Relaxed structures from a DFT study of these cases:
- tetrakis(dimethylamido)hafnium adsorbed on a full inhibitor layer of CF3COOH (bound by CF3COOH + OH* → C2O2F3* + H2O; 4.2 per nm²) on amorphous HfO2 with 6.7 OH per nm²
- the reaction Hf(NMe2)4 → HfC8H24N4(H)* (in which the surface's O-H bond parts, with what it took from the surface in brackets; Hf(NMe2)4 = tetrakis(dimethylamido)hafnium) at a full inhibitor layer of CF3COOH (bound by CF3COOH + OH* → C2O2F3* + H2O; 4.2 per nm²) on amorphous HfO2 with 6.7 OH per nm²
- the reaction [C2F3O2]* + Hf(NMe2)4 → NMe2* + [C2F3O2]Hf(NMe2)3* (Hf(NMe2)4 = tetrakis(dimethylamido)hafnium) at a full inhibitor layer of CF3COOH (bound by CF3COOH + OH* → C2O2F3* + H2O; 4.2 per nm²) on amorphous HfO2 with 6.7 OH per nm²
- the reaction O-H* + Hf(NMe2)4 → O-Hf(NMe2)3* + HNMe2 (Hf(NMe2)4 = tetrakis(dimethylamido)hafnium) at a full inhibitor layer of CF3COOH (bound by CF3COOH + OH* → C2O2F3* + H2O; 4.2 per nm²) on amorphous HfO2 with 6.7 OH per nm²
- tetrakis(dimethylamido)hafnium adsorbed on a full inhibitor layer of CF3COOH (bound by CF3COOH + OH* → C2O2F3* + H2O; 4.2 per nm²), less one molecule per cell, on amorphous HfO2 with 6.7 OH per nm²
- the reaction Hf(NMe2)4 → HfC8H24N4(H)* (in which the surface's O-H bond parts, with what it took from the surface in brackets; Hf(NMe2)4 = tetrakis(dimethylamido)hafnium) at a full inhibitor layer of CF3COOH (bound by CF3COOH + OH* → C2O2F3* + H2O; 4.2 per nm²), less one molecule per cell, on amorphous HfO2 with 6.7 OH per nm²
- the reaction [C2F3O2]* + Hf(NMe2)4 → NMe2* + [C2F3O2]Hf(NMe2)3* (Hf(NMe2)4 = tetrakis(dimethylamido)hafnium) at a full inhibitor layer of CF3COOH (bound by CF3COOH + OH* → C2O2F3* + H2O; 4.2 per nm²), less one molecule per cell, on amorphous HfO2 with 6.7 OH per nm²
- the reaction O-H* + Hf(NMe2)4 → O-Hf(NMe2)3* + HNMe2 (Hf(NMe2)4 = tetrakis(dimethylamido)hafnium) at a full inhibitor layer of CF3COOH (bound by CF3COOH + OH* → C2O2F3* + H2O; 4.2 per nm²), less one molecule per cell, on amorphous HfO2 with 6.7 OH per nm²

They can include metastable forms and reference structures, such as a clean host or a free molecule. Learned potentials proposed many of the starting structures, and made any amorphous part.

A slab (C8F12H10Hf28O67), relaxed in r2SCAN+rVV10 with the first 49 atoms held:
125
Lattice="11.0452 0 0 -0.3012 10.8186 0 0 0 27.5" pbc="T T F"
H 3.936 6.808 6
O 4.147 7.473 6.655
H 0.503 1.544 7.021
H 2.618 3.776 7.005
O 1.034 0.885 7.479
O 1.971 3.436 7.627
H 6.892 8.544 7.691
O 1.544 9.102 7.869
O 9.528 8.735 8.066
Hf 3.057 7.979 8.209
H 4.377 10.627 8.22
O 2.018 6.307 8.3
O 4.565 9.685 8.312
O 6.901 8.257 8.61
Hf -0.088 9.996 8.559
O 10.165 4.413 8.75
Hf 2.333 1.742 8.914
O 4.261 1.958 8.916
Hf 1.026 4.792 8.981
H 6.879 6.044 8.958
O 9.872 0.572 9.287
O 6.962 5.309 9.578
O 7.571 2.533 9.751
Hf 8.725 8.243 9.782
O 1.72 0.124 9.932
Hf 5.617 9.168 10.042
O 1.548 3.061 10.13
Hf 8.717 4.309 10.109
O 3.958 7.954 10.117
Hf 5.618 2.347 10.356
O 9.403 6.454 10.389
O 10.53 9.066 10.431
O 5.564 0.263 10.567
Hf 8.797 1.012 10.78
O 7.66 9.826 10.836
O 0.983 5.385 10.872
O 5.046 4.194 10.951
O 6.887 7.56 10.973
O 9.74 2.813 11.215
Hf 6.206 5.764 11.69
O 1.466 8.172 11.661
Hf 0.733 10.249 11.7
Hf -0.152 6.857 11.828
Hf 0.517 3.438 11.92
O 7.726 4.499 11.956
O 4.279 2.079 12.061
O 6.846 1.814 12.203
Hf 3.387 7.977 12.179
O 5.192 9.052 12.168
O 9.985 0.196 12.241
O 1.027 1.488 12.362
O 4.176 6.131 12.358
O 10.275 5.049 12.581
O 2.813 10.175 12.574
Hf 5.184 0.312 12.683
Hf 4.034 3.957 12.776
O 9.374 8.108 12.787
Hf 7.354 8.713 12.788
O 2.085 4.082 13.225
O 6.791 6.856 13.456
Hf 7.481 3.171 13.553
O 5.805 4.376 13.56
O 6.653 10.459 13.612
O 0.408 9.905 13.692
O 0.398 6.855 13.917
Hf 10.753 1.054 14.002
O -0.029 3.137 14.077
O 8.832 1.755 14.192
O 2.893 8.082 14.208
O 4.341 0.252 14.623
Hf 10.331 5.117 14.558
Hf 10.09 8.606 14.732
Hf 2.231 10.03 14.657
O 3.879 3.097 14.789
O 8.364 4.694 14.779
O 7.88 8.654 14.925
O 6.468 2.002 14.963
H 5.793 4.926 14.951
O 1.646 1.154 15.068
Hf 1.839 3.196 15.117
Hf 7.875 0.299 15.282
Hf 7.544 6.592 15.31
O 9.539 10.502 15.307
Hf 1.786 6.925 15.506
O 9.551 6.784 15.607
O 0.937 4.973 15.722
O 3.439 5.864 15.826
O 0.831 8.703 15.81
O 5.996 5.33 15.876
Hf 4.803 1.691 15.965
O 10.627 2.289 16.488
O 3.155 9.356 16.634
O 6.308 0.095 16.682
O 8.529 1.63 16.996
O 2.948 3.191 17.021
C 9.555 2.352 17.105
Hf 4.406 4.865 17.111
O 5.504 3.058 17.445
O 7.177 7.213 17.358
O 3.723 0.578 17.499
H 6.468 3.129 17.492
H 6.518 0.099 17.621
C 3.43 10.139 17.553
O 1.557 6.88 17.71
H 2.543 2.903 17.848
F 10.165 4.543 17.863
C 9.439 3.465 18.186
F 8.161 3.888 18.337
C 6.611 6.766 18.376
O 5.665 5.949 18.456
O 3.049 5.472 18.642
C 2.018 6.199 18.635
F 4.132 8.25 18.834
C 3.789 9.542 18.929
F 9.859 3.016 19.371
F 4.823 10.198 19.474
F 7.488 8.576 19.634
C 7.186 7.277 19.72
F 2.744 9.639 19.753
F 0.134 6.918 19.91
C 1.271 6.238 19.99
F 8.31 6.597 19.985
F 0.994 4.987 20.387
F 6.335 7.103 20.724
F 2.048 6.809 20.919

A slab (C16F12H34Hf29N4O67), relaxed in r2SCAN+rVV10 with the first 49 atoms held:
162
Lattice="11.0452 0 0 -0.3012 10.8186 0 0 0 32.5" pbc="T T F"
H 3.936 6.808 6
O 4.147 7.473 6.655
H 0.503 1.544 7.021
H 2.618 3.776 7.005
O 1.034 0.885 7.479
O 1.971 3.436 7.627
H 6.892 8.544 7.691
O 1.544 9.102 7.869
O 9.528 8.735 8.066
Hf 3.057 7.979 8.209
H 4.377 10.627 8.22
O 2.018 6.307 8.3
O 4.565 9.685 8.312
O 6.901 8.257 8.61
Hf -0.088 9.996 8.559
O 10.165 4.413 8.75
Hf 2.333 1.742 8.914
O 4.261 1.958 8.916
Hf 1.026 4.792 8.981
H 6.879 6.044 8.958
O 9.872 0.572 9.287
O 6.962 5.309 9.578
O 7.571 2.533 9.751
Hf 8.725 8.243 9.782
O 1.72 0.124 9.932
Hf 5.617 9.168 10.042
O 1.548 3.061 10.13
Hf 8.717 4.309 10.109
O 3.958 7.954 10.117
Hf 5.618 2.347 10.356
O 9.403 6.454 10.389
O 10.53 9.066 10.431
O 5.564 0.263 10.567
Hf 8.797 1.012 10.78
O 7.66 9.826 10.836
O 0.983 5.385 10.872
O 5.046 4.194 10.951
O 6.887 7.56 10.973
O 9.74 2.813 11.216
Hf 6.206 5.764 11.69
O 1.466 8.172 11.661
Hf 0.733 10.249 11.7
Hf -0.152 6.857 11.828
Hf 0.517 3.438 11.92
O 7.726 4.499 11.956
O 4.279 2.079 12.061
O 6.846 1.814 12.203
Hf 3.387 7.977 12.179
O 5.192 9.052 12.168
O 9.993 0.204 12.238
O 1.038 1.49 12.372
O 4.172 6.148 12.35
O 10.276 5.047 12.583
O 2.817 10.191 12.586
Hf 5.153 0.314 12.686
Hf 4.018 3.959 12.748
O 9.368 8.11 12.783
Hf 7.34 8.706 12.801
O 2.073 4.125 13.213
Hf 7.46 3.183 13.55
O 5.795 4.395 13.538
O 6.777 6.848 13.467
O 6.635 10.467 13.617
O 0.403 9.91 13.693
O 0.399 6.852 13.911
Hf 10.754 1.066 14.001
O -0.016 3.131 14.094
O 8.819 1.76 14.188
O 2.916 8.109 14.232
O 3.899 2.976 14.596
Hf 10.354 5.096 14.559
O 4.331 0.287 14.668
Hf 10.077 8.587 14.727
Hf 2.209 10.056 14.664
O 8.373 4.682 14.772
O 7.874 8.624 14.927
H 5.75 4.852 15.005
O 1.626 1.156 15.104
O 6.472 2.107 15.061
Hf 1.924 3.198 15.12
Hf 7.885 0.296 15.264
Hf 7.527 6.525 15.314
O 9.535 10.494 15.299
Hf 1.795 6.922 15.49
O 9.537 6.762 15.591
O 0.976 4.972 15.714
O 0.828 8.689 15.802
O 5.98 5.188 15.94
O 3.463 5.914 15.91
Hf 4.798 1.751 15.98
O 10.563 2.317 16.531
O 6.284 0.014 16.577
O 2.981 9.718 16.704
O 3.151 3.186 16.86
O 8.483 1.585 17.012
C 9.466 2.371 17.091
Hf 4.34 4.825 17.187
O 7.257 7.079 17.392
H 6.515 0.032 17.511
H 1.327 0.73 17.727
O 1.527 6.917 17.693
C 3.636 10.129 17.659
F 10.038 4.597 17.779
F 4.493 7.967 17.757
O 4.181 0.518 17.945
O 5.395 2.871 17.866
F 7.956 4.055 17.896
H 6.351 2.936 18.009
C 9.215 3.579 18.037
H 2.6 2.364 18.332
C 6.771 6.561 18.421
O 5.793 5.798 18.532
C 4.216 9.01 18.542
O 3.039 5.588 18.715
C 2.024 6.335 18.666
H 7.46 0.177 18.848
C 1.465 0.76 18.809
H 1.606 10.638 19.139
N 2.3 1.926 19.216
H 0.721 3.34 19.153
F 5.345 9.377 19.153
H 0.478 0.832 19.267
F 9.36 3.236 19.326
F 3.342 8.61 19.473
F 8.369 7.894 19.603
C 7.487 6.909 19.754
C 7.642 0.477 19.876
H 8.624 0.966 19.879
C 1.469 2.965 19.852
Hf 4.606 1.66 20.03
C 1.279 6.571 20.01
F 0.247 5.718 20.112
F 0.79 7.809 20.076
H 2.107 3.783 20.172
F 8.139 5.824 20.202
N 6.62 1.354 20.408
H 5.962 4.3 20.413
H 7.44 10.376 20.474
H 0.954 2.562 20.726
F 6.6 7.274 20.689
H 4.63 5.337 20.94
F 2.084 6.378 21.061
N 4.331 3.259 21.236
C 5.192 4.426 21.175
N 3.966 0.173 21.264
H 1.912 0.682 21.314
H 1.948 9.775 21.512
H 8.023 2.461 21.554
H 5.564 10.147 21.638
C 7.128 1.84 21.694
C 2.308 10.787 21.745
H 4.205 9.036 21.863
C 4.538 10.076 21.987
H 5.703 4.586 22.136
H 6.38 2.418 22.231
H 7.417 0.994 22.337
C 3.469 3.329 22.398
H 2.846 4.234 22.388
H 2.809 2.465 22.455
H 2.566 0.081 22.839
H 4.522 10.292 23.065
H 4.066 3.357 23.323

A slab (C14F12H27Hf29N3O67), relaxed in r2SCAN+rVV10 with the first 49 atoms held:
152
Lattice="11.0452 0 0 -0.3012 10.8186 0 0 0 32.5" pbc="T T F"
H 3.936 6.808 6
O 4.147 7.473 6.655
H 0.503 1.544 7.021
H 2.618 3.776 7.005
O 1.034 0.885 7.479
O 1.971 3.436 7.627
H 6.892 8.544 7.691
O 1.544 9.102 7.869
O 9.528 8.735 8.066
Hf 3.057 7.979 8.209
H 4.377 10.627 8.22
O 2.018 6.307 8.3
O 4.565 9.685 8.312
O 6.901 8.257 8.61
Hf -0.088 9.996 8.559
O 10.165 4.413 8.75
Hf 2.333 1.742 8.914
O 4.261 1.958 8.916
Hf 1.026 4.792 8.981
H 6.879 6.044 8.958
O 9.872 0.572 9.287
O 6.962 5.309 9.578
O 7.571 2.533 9.751
Hf 8.725 8.243 9.782
O 1.72 0.124 9.932
Hf 5.617 9.168 10.042
O 1.548 3.061 10.13
Hf 8.717 4.309 10.109
O 3.958 7.954 10.117
Hf 5.618 2.347 10.356
O 9.403 6.454 10.389
O 10.53 9.066 10.431
O 5.564 0.263 10.567
Hf 8.797 1.012 10.78
O 7.66 9.826 10.836
O 0.983 5.385 10.872
O 5.046 4.194 10.951
O 6.887 7.56 10.973
O 9.74 2.813 11.216
Hf 6.206 5.764 11.69
O 1.466 8.172 11.661
Hf 0.733 10.249 11.7
Hf -0.152 6.857 11.828
Hf 0.517 3.438 11.92
O 7.726 4.499 11.956
O 4.279 2.079 12.061
O 6.846 1.814 12.203
Hf 3.387 7.977 12.179
O 5.192 9.052 12.168
O 9.997 0.209 12.237
O 4.17 6.146 12.345
O 1.04 1.493 12.373
O 10.267 5.043 12.584
O 2.818 10.188 12.589
Hf 5.163 0.314 12.679
Hf 4.006 3.973 12.734
O 9.366 8.115 12.785
Hf 7.338 8.692 12.811
O 2.059 4.138 13.225
Hf 7.457 3.193 13.543
O 5.779 4.385 13.544
O 6.773 6.834 13.474
O 6.642 10.459 13.62
O 0.403 9.914 13.69
O 0.389 6.851 13.908
Hf 10.761 1.065 14.006
O -0.009 3.128 14.106
O 8.83 1.771 14.187
O 2.927 8.091 14.223
O 3.851 2.987 14.57
Hf 10.341 5.095 14.56
O 4.353 0.266 14.672
Hf 10.073 8.584 14.727
Hf 2.215 10.044 14.66
O 8.354 4.674 14.802
O 7.864 8.601 14.938
O 6.489 2.084 15.019
O 1.654 1.152 15.109
H 5.633 4.906 15.145
Hf 1.912 3.206 15.151
Hf 7.879 0.311 15.256
Hf 7.51 6.508 15.339
O 9.522 10.49 15.293
Hf 1.791 6.913 15.484
O 9.531 6.759 15.583
O 0.958 4.962 15.71
O 0.854 8.718 15.777
Hf 4.776 1.813 15.889
O 5.912 5.242 16.043
O 3.403 5.906 16.047
O 10.614 2.264 16.528
O 6.362 0.039 16.67
O 3.154 9.485 16.685
O 3.233 3.184 16.931
O 8.508 1.632 17.038
C 9.544 2.347 17.135
Hf 4.271 4.9 17.426
O 7.391 6.969 17.463
H 6.71 0.194 17.554
O 3.968 0.622 17.623
O 1.27 6.941 17.594
C 3.683 10.162 17.554
O 5.583 2.856 17.69
H 6.549 2.927 17.708
F 10.038 4.611 17.739
C 9.45 3.496 18.18
F 5.067 8.368 18.161
H 1.677 1.501 18.504
F 8.17 3.821 18.478
C 6.869 6.52 18.503
O 5.898 5.749 18.643
C 1.977 6.796 18.604
O 3.147 6.363 18.696
C 4.409 9.397 18.675
H 1.677 3.811 18.904
H 1.127 10.668 19.067
H 7.407 1.358 19.292
F 10.047 3.142 19.331
F 5.298 10.186 19.312
C 1.621 0.875 19.401
Hf 4.362 2.003 19.353
F 3.549 8.957 19.592
N 3.666 3.975 19.652
F 8.47 7.883 19.655
C 2.203 4 19.843
C 7.492 7.003 19.84
F 0.782 8.501 19.754
C 1.227 7.245 19.893
H 0.746 1.211 19.973
F 0.153 6.465 20.094
N 2.84 0.967 20.2
H 1.894 4.962 20.234
C 7.235 1.441 20.368
F 7.982 5.957 20.523
H 1.884 3.25 20.572
F 6.546 7.582 20.601
N 5.868 1.83 20.662
H 7.943 2.189 20.748
H 7.484 0.475 20.827
H 5.366 4.514 20.808
C 4.287 4.654 20.809
H 4.078 5.725 20.771
F 1.988 7.197 20.993
H 2.026 10.067 21.316
C 2.693 0.271 21.463
H 3.879 4.265 21.75
H 3.648 0.208 21.986
H 1.973 0.781 22.12
C 5.675 2.001 22.09
H 4.637 2.247 22.324
H 6.307 2.808 22.484
H 5.928 1.078 22.631

A slab (C8F12H10Hf28O67), relaxed in r2SCAN+rVV10 with the first 49 atoms held:
125
Lattice="11.0452 0 0 -0.3012 10.8186 0 0 0 27.5" pbc="T T F"
H 3.936 6.808 6
O 4.147 7.473 6.655
H 0.503 1.544 7.021
H 2.618 3.776 7.005
O 1.034 0.885 7.479
O 1.971 3.436 7.627
H 6.892 8.544 7.691
O 1.544 9.102 7.869
O 9.528 8.735 8.066
Hf 3.057 7.979 8.209
H 4.377 10.627 8.22
O 2.018 6.307 8.3
O 4.565 9.685 8.312
O 6.901 8.257 8.61
Hf -0.088 9.996 8.559
O 10.165 4.413 8.75
Hf 2.333 1.742 8.914
O 4.261 1.958 8.916
Hf 1.026 4.792 8.981
H 6.879 6.044 8.958
O 9.872 0.572 9.287
O 6.962 5.309 9.578
O 7.571 2.533 9.751
Hf 8.725 8.243 9.782
O 1.72 0.124 9.932
Hf 5.617 9.168 10.042
O 1.548 3.061 10.13
Hf 8.717 4.309 10.109
O 3.958 7.954 10.117
Hf 5.618 2.347 10.356
O 9.403 6.454 10.389
O 10.53 9.066 10.431
O 5.564 0.263 10.567
Hf 8.797 1.012 10.78
O 7.66 9.826 10.836
O 0.983 5.385 10.872
O 5.046 4.194 10.951
O 6.887 7.56 10.973
O 9.74 2.813 11.215
Hf 6.206 5.764 11.69
O 1.466 8.172 11.661
Hf 0.733 10.249 11.7
Hf -0.152 6.857 11.828
Hf 0.517 3.438 11.92
O 7.726 4.499 11.956
O 4.279 2.079 12.061
O 6.846 1.814 12.203
Hf 3.387 7.977 12.179
O 5.192 9.052 12.168
O 9.984 0.196 12.245
O 1.026 1.487 12.359
O 4.176 6.131 12.357
O 10.275 5.051 12.578
O 2.818 10.172 12.578
Hf 5.185 0.312 12.68
Hf 4.033 3.959 12.776
O 9.376 8.105 12.788
Hf 7.355 8.715 12.786
O 2.086 4.086 13.233
O 6.786 6.861 13.454
Hf 7.483 3.173 13.55
O 5.804 4.378 13.56
O 6.656 10.463 13.611
O 0.413 9.902 13.695
O 0.397 6.848 13.925
Hf 10.763 1.055 14.01
O -0.027 3.142 14.066
O 8.836 1.759 14.188
O 2.886 8.07 14.211
O 4.358 0.25 14.625
Hf 10.321 5.117 14.557
Hf 10.09 8.606 14.731
Hf 2.243 10.025 14.656
O 3.885 3.105 14.798
O 8.353 4.709 14.756
H 5.793 4.93 14.942
O 7.879 8.654 14.919
O 1.687 1.151 15.035
O 6.48 2.013 14.977
Hf 1.837 3.195 15.121
Hf 7.878 0.309 15.275
Hf 7.54 6.598 15.306
O 9.535 10.496 15.3
Hf 1.769 6.921 15.516
O 9.547 6.788 15.61
O 0.904 4.956 15.754
O 3.416 5.844 15.817
O 0.832 8.706 15.818
O 5.989 5.338 15.87
Hf 4.803 1.693 15.964
O 10.722 2.151 16.379
O 3.179 9.342 16.636
O 6.327 0.121 16.695
O 8.617 1.627 17.002
O 2.955 3.178 17.023
C 9.711 2.238 17.094
Hf 4.399 4.862 17.098
O 7.156 7.244 17.348
O 5.522 3.067 17.448
H 6.486 3.129 17.45
O 3.707 0.579 17.476
C 3.424 10.141 17.549
H 6.534 0.094 17.635
F 9.397 4.501 17.674
O 1.54 6.856 17.722
H 2.535 2.909 17.849
C 9.779 3.313 18.208
O 5.624 5.996 18.438
C 6.555 6.829 18.36
O 3.028 5.434 18.636
C 1.985 6.14 18.63
F -0.019 3.466 18.674
F 4.046 8.274 18.903
C 3.756 9.58 18.945
F 8.974 3.057 19.235
F 4.814 10.218 19.466
F 7.322 8.714 19.583
F -0.127 6.179 19.724
C 7.067 7.408 19.704
F 2.715 9.757 19.76
C 1.185 6.154 19.957
F 8.209 6.783 20.027
F 1.51 7.258 20.647
F 1.464 5.091 20.71
F 6.194 7.232 20.688

A slab (C16F12H34Hf29N4O67), relaxed in r2SCAN+rVV10 with the first 49 atoms held:
162
Lattice="11.0452 0 0 -0.3012 10.8186 0 0 0 32.5" pbc="T T F"
H 3.936 6.808 6
O 4.147 7.473 6.655
H 0.503 1.544 7.021
H 2.618 3.776 7.005
O 1.034 0.885 7.479
O 1.971 3.436 7.627
H 6.892 8.544 7.691
O 1.544 9.102 7.869
O 9.528 8.735 8.066
Hf 3.057 7.979 8.209
H 4.377 10.627 8.22
O 2.018 6.307 8.3
O 4.565 9.685 8.312
O 6.901 8.257 8.61
Hf -0.088 9.996 8.559
O 10.165 4.413 8.75
Hf 2.333 1.742 8.914
O 4.261 1.958 8.916
Hf 1.026 4.792 8.981
H 6.879 6.044 8.958
O 9.872 0.572 9.287
O 6.962 5.309 9.578
O 7.571 2.533 9.751
Hf 8.725 8.243 9.782
O 1.72 0.124 9.932
Hf 5.617 9.168 10.042
O 1.548 3.061 10.13
Hf 8.717 4.309 10.109
O 3.958 7.954 10.117
Hf 5.618 2.347 10.356
O 9.403 6.454 10.389
O 10.53 9.066 10.431
O 5.564 0.263 10.567
Hf 8.797 1.012 10.78
O 7.66 9.826 10.836
O 0.983 5.385 10.872
O 5.046 4.194 10.951
O 6.887 7.56 10.973
O 9.74 2.813 11.216
Hf 6.206 5.764 11.69
O 1.466 8.172 11.661
Hf 0.733 10.249 11.7
Hf -0.152 6.857 11.828
Hf 0.517 3.438 11.92
O 7.726 4.499 11.956
O 4.279 2.079 12.061
O 6.846 1.814 12.203
Hf 3.387 7.977 12.179
O 5.192 9.052 12.168
O 9.991 0.188 12.239
O 1.031 1.485 12.354
O 4.18 6.124 12.364
O 10.272 5.046 12.558
O 2.82 10.172 12.564
Hf 5.173 0.312 12.69
Hf 4.04 3.953 12.794
O 9.368 8.105 12.788
Hf 7.357 8.721 12.777
O 2.099 4.06 13.245
O 6.776 6.868 13.45
Hf 7.498 3.166 13.546
O 5.808 4.344 13.573
O 6.665 10.469 13.601
O 0.422 9.896 13.693
O 0.384 6.859 13.91
Hf 10.779 1.053 13.994
O -0.041 3.142 14.067
O 8.857 1.749 14.178
O 2.884 8.081 14.205
Hf 10.303 5.131 14.532
O 4.342 0.275 14.614
Hf 2.263 10.034 14.641
O 8.337 4.722 14.734
Hf 10.102 8.604 14.734
O 7.864 8.68 14.925
O 6.549 2.002 15.008
O 3.886 3.12 14.952
H 5.802 4.908 14.967
O 1.654 1.141 15.051
Hf 1.821 3.188 15.16
Hf 7.907 0.294 15.252
Hf 7.512 6.596 15.291
O 9.563 10.503 15.319
Hf 1.774 6.894 15.508
O 9.519 6.8 15.597
O 0.859 4.979 15.726
O 3.4 5.838 15.793
O 0.828 8.689 15.835
O 5.982 5.338 15.878
Hf 4.925 1.699 16.046
O 10.717 2.215 16.452
O 3.188 9.372 16.64
O 6.355 0.03 16.678
H 5.673 9.963 16.683
O 8.583 1.728 17.022
C 9.658 2.365 17.08
O 2.623 3.341 17.103
Hf 4.372 4.749 17.073
O 7.057 7.319 17.318
F 9.426 4.729 17.363
O 5.305 3.024 17.477
O 3.686 0.576 17.582
C 3.192 10.162 17.607
O 1.513 6.735 17.734
H 2.031 3.353 17.86
H 10.036 10.651 17.852
C 9.692 3.602 18.022
C 6.481 6.852 18.326
O 5.604 5.976 18.424
F 10.858 3.756 18.643
O 3.095 5.441 18.699
C 2.029 6.106 18.665
H 8.51 10.411 18.715
C 9.591 10.544 18.85
H 1.071 1.178 18.924
H 6.536 2.464 18.855
F 8.724 3.548 19.016
F 1.614 9.124 19.02
C 2.897 9.491 18.97
F 3.666 8.393 19.11
H 9.989 9.623 19.296
H 5.931 0.269 19.431
F 6.674 8.811 19.649
N 10.17 0.885 19.689
H 4.635 1.453 19.652
C 6.953 7.496 19.654
F 8.28 7.353 19.789
C 0.549 1.089 19.888
N 6.58 2.222 19.86
F 0.027 6.557 19.904
C 5.605 1.125 20.02
C 1.289 6.146 20.029
F 3.13 10.279 20.024
H 5.067 3.665 20.22
H 6.717 4.284 20.345
H 0.996 0.245 20.427
H 0.728 2.001 20.461
C 6.079 3.429 20.559
F 1.279 4.927 20.6
Hf 8.661 1.76 20.672
F 6.369 6.954 20.724
H 8.802 4.954 20.943
F 1.915 6.975 20.881
H 5.533 0.836 21.068
H 9.055 9.524 21.335
H 6.057 3.256 21.637
N 9.409 3.172 21.909
C 9.223 4.612 21.888
N 8.209 0.325 22.017
H 10.18 5.131 22.019
H 7.603 9.064 22.239
C 8.418 9.798 22.175
H 8.555 4.944 22.697
C 7.354 0.692 23.13
H 7.029 1.735 23.054
H 10.282 1.69 23.127
C 10.152 2.773 23.094
H 0.103 3.236 23.101
H 9.009 9.707 23.098
H 6.454 0.063 23.182
H 9.639 3.083 24.017
H 7.882 0.588 24.09

A slab (C16F12H34Hf29N4O67), relaxed in r2SCAN+rVV10 with the first 49 atoms held:
162
Lattice="11.0452 0 0 -0.3012 10.8186 0 0 0 32.5" pbc="T T F"
H 3.936 6.808 6
O 4.147 7.473 6.655
H 0.503 1.544 7.021
H 2.618 3.776 7.005
O 1.034 0.885 7.479
O 1.971 3.436 7.627
H 6.892 8.544 7.691
O 1.544 9.102 7.869
O 9.528 8.735 8.066
Hf 3.057 7.979 8.209
H 4.377 10.627 8.22
O 2.018 6.307 8.3
O 4.565 9.685 8.312
O 6.901 8.257 8.61
Hf -0.088 9.996 8.559
O 10.165 4.413 8.75
Hf 2.333 1.742 8.914
O 4.261 1.958 8.916
Hf 1.026 4.792 8.981
H 6.879 6.044 8.958
O 9.872 0.572 9.287
O 6.962 5.309 9.578
O 7.571 2.533 9.751
Hf 8.725 8.243 9.782
O 1.72 0.124 9.932
Hf 5.617 9.168 10.042
O 1.548 3.061 10.13
Hf 8.717 4.309 10.109
O 3.958 7.954 10.117
Hf 5.618 2.347 10.356
O 9.403 6.454 10.389
O 10.53 9.066 10.431
O 5.564 0.263 10.567
Hf 8.797 1.012 10.78
O 7.66 9.826 10.836
O 0.983 5.385 10.872
O 5.046 4.194 10.951
O 6.887 7.56 10.973
O 9.74 2.813 11.216
Hf 6.206 5.764 11.69
O 1.466 8.172 11.661
Hf 0.733 10.249 11.7
Hf -0.152 6.857 11.828
Hf 0.517 3.438 11.92
O 7.726 4.499 11.956
O 4.279 2.079 12.061
O 6.846 1.814 12.203
Hf 3.387 7.977 12.179
O 5.192 9.052 12.168
O 9.99 0.188 12.24
O 1.03 1.484 12.354
O 4.18 6.124 12.364
O 10.272 5.046 12.558
O 2.82 10.172 12.564
Hf 5.173 0.312 12.69
Hf 4.039 3.953 12.795
O 9.368 8.105 12.788
Hf 7.357 8.721 12.777
O 2.098 4.061 13.245
O 6.775 6.867 13.45
Hf 7.498 3.167 13.546
O 5.807 4.343 13.573
O 6.665 10.47 13.6
O 0.422 9.896 13.693
O 0.385 6.859 13.909
Hf 10.779 1.053 13.994
O -0.042 3.142 14.068
O 8.857 1.749 14.178
O 2.884 8.081 14.204
Hf 10.303 5.131 14.532
O 4.342 0.275 14.614
Hf 2.262 10.034 14.641
O 8.336 4.722 14.733
Hf 10.101 8.605 14.734
O 7.864 8.681 14.924
O 6.549 2.001 15.009
O 3.885 3.118 14.95
H 5.801 4.909 14.968
O 1.654 1.141 15.052
Hf 1.821 3.189 15.16
Hf 7.906 0.294 15.252
Hf 7.511 6.596 15.29
O 9.563 10.503 15.32
Hf 1.774 6.893 15.508
O 9.519 6.8 15.595
O 0.857 4.979 15.726
O 3.4 5.838 15.793
O 0.828 8.688 15.835
O 5.982 5.339 15.879
Hf 4.925 1.698 16.045
O 10.717 2.216 16.455
O 3.188 9.371 16.639
O 6.355 0.03 16.678
H 5.674 9.962 16.684
O 8.583 1.729 17.022
C 9.657 2.367 17.081
O 2.622 3.341 17.104
Hf 4.372 4.749 17.074
O 7.059 7.319 17.319
F 9.412 4.73 17.362
O 5.303 3.024 17.477
O 3.685 0.574 17.581
C 3.194 10.16 17.606
O 1.514 6.735 17.734
H 2.028 3.355 17.859
H 10.015 10.66 17.857
C 9.687 3.605 18.021
C 6.484 6.851 18.326
O 5.607 5.974 18.425
F 10.854 3.768 18.638
O 3.097 5.442 18.7
C 2.031 6.109 18.666
H 8.505 10.422 18.747
H 1.074 1.189 18.902
H 6.546 2.47 18.861
C 9.589 10.556 18.863
F 8.724 3.547 19.019
F 1.62 9.123 19.024
C 2.903 9.488 18.969
F 3.67 8.388 19.105
H 9.995 9.637 19.305
H 5.935 0.277 19.415
H 4.638 1.458 19.646
N 10.182 0.901 19.693
C 6.954 7.495 19.656
F 6.669 8.809 19.653
F 8.281 7.358 19.792
C 0.563 1.106 19.873
N 6.583 2.224 19.865
F 0.037 6.576 19.912
C 5.608 1.127 20.012
C 1.295 6.152 20.031
F 3.143 10.273 20.023
H 5.077 3.679 20.207
H 1.015 0.266 20.412
H 0.747 2.021 20.439
H 6.73 4.279 20.382
C 6.079 3.428 20.567
F 1.275 4.931 20.598
Hf 8.665 1.76 20.681
F 6.371 6.949 20.725
H 8.853 4.954 20.907
F 1.932 6.971 20.885
H 5.534 0.828 21.057
H 9.091 9.53 21.347
H 6.029 3.239 21.641
N 9.388 3.178 21.928
C 9.232 4.621 21.872
N 8.218 0.316 22.016
H 10.193 5.123 22.03
H 7.63 9.052 22.228
C 8.438 9.794 22.178
H 8.541 4.979 22.65
H 7.006 1.71 23.038
H 6.445 0.032 23.148
C 7.34 0.67 23.116
H 9.017 9.706 23.11
H 10.181 1.711 23.218
C 10.07 2.795 23.155
H 0.027 3.243 23.197
H 9.521 3.135 24.045
H 7.852 0.567 24.084
